Relaxed surfaces of SnSi2O6 (C2/c)

Miller indices refer to the conventional cell with roughly a = 9.7 Å, b = 8.9 Å, c = 5.4 Å, beta = 109.5°. A slab's termination, or an adsorbate's site, needn't be the most stable one. Unless it was free, the lattice is the bulk crystal's, which may come from another functional.

A (100) slab (36 O, 12 Si and 6 Sn atoms), relaxed in r2SCAN+rVV10 with the first 24 atoms held:
54
Lattice="5.3372 0 0 0 8.8866 0 0 0 27.733" pbc="T T F"
O 0.643 3.823 11.491
O 3.312 5.064 11.491
O 1.717 0.07 11.691
O 3.16 2.276 11.747
O 0.491 6.611 11.747
O 4.386 8.816 11.691
Si 3.095 0.747 12.202
Si 0.427 8.139 12.202
Si 0.617 3.696 13.155
Si 3.286 5.19 13.155
O 0.553 2.167 13.609
O 3.221 6.719 13.609
O 1.995 4.373 13.665
O 4.664 4.514 13.665
O 3.069 0.62 13.866
O 0.4 8.266 13.866
Sn 1.334 0.963 14.954
Sn 4.003 7.924 14.954
O 4.937 0.62 16.042
O 2.268 8.266 16.042
O 0.674 4.373 16.242
O 3.342 4.514 16.242
O 2.116 2.167 16.299
O 4.785 6.719 16.299
O 4.84 4.13 6.828
O 2.171 4.756 6.828
O 2.868 2.264 7.085
O 0.199 6.623 7.085
Si 3.359 3.779 7.402
Si 0.69 5.108 7.402
O 1.082 0.066 7.719
O 3.751 8.82 7.719
Si 2.462 0.925 7.991
Si 5.131 7.961 7.991
O 3.564 4.108 9.04
O 0.895 4.779 9.04
O 2.13 1.622 9.409
O 4.798 7.265 9.409
Sn 2.264 3.339 10.376
Sn 4.932 5.548 10.376
Si 2.047 3.688 16.736
Si 4.716 5.199 16.736
Si 4.947 0.759 17.728
Si 2.279 8.128 17.728
O 3.609 0.015 18.234
O 0.94 8.872 18.234
O 4.977 2.259 18.287
O 2.308 6.628 18.287
O 2.016 3.727 18.38
O 4.685 5.159 18.38
Sn 0.222 3.696 19.535
Sn 2.89 5.191 19.535
O 3.956 3.944 20.633
O 1.287 4.943 20.633

A (110) slab (24 O, 8 Si and 4 Sn atoms), relaxed in r2SCAN+rVV10:
36
Lattice="5.3372 0 0 1.6248 6.3605 0 0 0 26.3651" pbc="T T F"
O 3.056 0.855 6.96
O 3.385 3.684 7.157
Sn 3.835 5.542 7.71
Si 3.18 2.21 7.919
O 2.128 6.347 8.141
O 1.804 2.228 8.799
O 4.479 2.097 8.888
Si 0.509 1.276 9.153
O 4.875 5.548 9.345
O 0.586 0.745 10.67
O 3.304 4.067 10.834
Si 4.719 4.846 10.773
O 5.982 3.882 11.015
Si 2.047 3.847 11.82
O 4.687 5.991 11.983
Sn 1.337 0.686 12.469
O 2.163 2.474 12.624
O 2.01 5.168 12.837
O 4.952 1.193 13.528
O 4.799 3.887 13.741
Sn 5.625 5.675 13.897
O 2.275 0.37 14.382
Si 4.915 2.514 14.545
O 0.98 2.479 15.35
O 3.658 2.294 15.531
Si 2.243 1.514 15.592
O 6.376 5.615 15.696
O 2.087 0.812 17.02
Si 6.453 5.084 17.212
O 2.483 4.263 17.477
O 5.158 4.132 17.566
O 4.834 0.013 18.224
Si 3.782 4.151 18.446
Sn 3.127 0.818 18.655
O 3.577 2.676 19.209
O 3.906 5.506 19.405

A (11-1) slab (36 O, 12 Si and 6 Sn atoms), relaxed in r2SCAN+rVV10:
54
Lattice="6.5647 0 0 -0.771 7.3242 0 0 0 27.3755" pbc="T T F"
O 1.147 2.378 7.254
O 2.561 5.831 7.817
O 3.607 3.288 8.134
Sn 1.791 3.989 8.215
Si 0.558 1.385 8.393
O 0.055 7.136 8.403
O 5.536 1.619 8.573
O -0.418 4.18 8.682
Si 4.922 3.059 8.965
Si 2.817 6.261 9.382
O 1.265 2.092 9.78
Sn -0.353 5.836 9.861
O 3.197 0.401 9.978
O 1.669 5.164 9.985
O 4.263 5.935 9.973
O 4.577 3.099 10.553
Si 2.031 1.107 10.837
O 0.169 7.267 11.289
O -0.374 4.762 11.701
Si 5.126 3.533 11.999
O 2.498 1.855 12.177
O 5.866 2.319 12.721
O 2.169 6.081 12.869
O 3.997 4.159 12.976
Sn 0.219 6.156 13.093
O 4.721 6.666 13.306
Si 3.498 5.569 13.58
Si 2.296 1.755 13.796
O 1.073 0.658 14.07
Sn 5.574 1.168 14.282
O 1.797 3.165 14.4
O 3.625 1.243 14.507
O -0.072 5.006 14.655
O 3.296 5.469 15.199
Si 0.668 3.792 15.377
O 6.168 2.562 15.675
O 5.624 0.057 16.087
Si 3.762 6.217 16.539
O 1.217 4.225 16.822
O 1.531 1.389 17.403
O 4.125 2.16 17.39
O 2.596 6.923 17.398
Sn 6.147 1.488 17.514
O 4.529 5.232 17.595
Si 2.977 1.064 17.993
Si 0.872 4.265 18.411
O 6.212 3.145 18.694
O 0.258 5.705 18.802
O 5.739 0.188 18.973
Si 5.235 5.939 18.983
Sn 4.002 3.335 19.161
O 2.186 4.036 19.242
O 3.233 1.493 19.559
O 4.646 4.947 20.122

A (110) slab (36 O, 12 Si and 6 Sn atoms), relaxed in r2SCAN+rVV10 with the first 24 atoms held:
54
Lattice="5.3372 0 0 1.6248 6.3605 0 0 0 32.7237" pbc="T T F"
Sn 1.334 0.673 12.494
O 2.116 2.476 12.571
O 2.025 5.149 12.866
O 4.937 1.212 13.499
O 4.846 3.884 13.794
Sn 5.628 5.688 13.871
O 2.268 0.345 14.386
Si 4.911 2.491 14.571
O 0.951 2.384 15.411
O 3.62 2.285 15.512
Si 2.242 1.447 15.64
O 6.409 5.809 15.673
O 2.177 0.704 17.051
Si 6.345 5.066 17.084
O 4.967 4.228 17.212
O 2.298 4.129 17.312
Si 3.676 4.022 18.153
O 6.319 6.168 18.337
Sn 2.959 0.825 18.852
O 3.741 2.629 18.93
O 3.65 5.301 19.225
O 1.224 1.364 19.857
O 1.133 4.037 20.153
Sn 1.915 5.841 20.23
O 3.041 0.859 6.962
O 3.374 3.679 7.174
Sn 3.815 5.545 7.703
Si 3.169 2.203 7.937
O 2.109 6.343 8.144
O 1.793 2.215 8.82
O 4.468 2.087 8.907
Si 0.498 1.261 9.172
O 4.856 5.58 9.337
O 0.58 0.714 10.684
O 3.3 4.083 10.828
Si 4.708 4.869 10.757
O 5.978 3.92 10.992
Si 2.035 3.859 11.802
O 4.684 5.994 11.985
O 3.903 0.519 20.739
Si 1.214 2.654 20.922
O 2.609 2.593 21.731
O 5.287 2.43 21.896
Si 3.879 1.644 21.966
O 2.669 5.799 22.04
O 3.731 0.933 23.387
Si 2.752 5.252 23.552
O 4.119 4.426 23.817
O 1.456 4.298 23.904
O 1.141 0.17 24.579
Si 5.418 4.31 24.787
Sn 4.771 0.968 25.021
O 5.213 2.834 25.55
O 5.546 5.654 25.762
